Relaxed crystal structures

MoNiZn (F-43m), relaxed in r2SCAN:
{"group": "F-43m", "cell": {"a": 5.58}, "sites": [["Mo", "4a", 0, 0, 0], ["Ni", "4c", 0.25, 0.25, 0.25], ["Zn", "4b", 0.5, 0.5, 0.5]]}

ZrNiGe (F-43m), relaxed in HSE06:
{"group": "F-43m", "cell": {"a": 5.842}, "sites": [["Zr", "4a", 0, 0, 0], ["Ni", "4c", 0.25, 0.25, 0.25], ["Ge", "4b", 0.5, 0.5, 0.5]]}

ZrNiGe (Pnma), relaxed in HSE06:
{"group": "Pnma", "cell": {"a": 6.556, "b": 3.868, "c": 7.317}, "sites": [["Zr", "4c", 0.017, 0.25, 0.6925], ["Ni", "4c", 0.1396, 0.25, 0.062], ["Ge", "4c", 0.7663, 0.25, 0.1135]]}
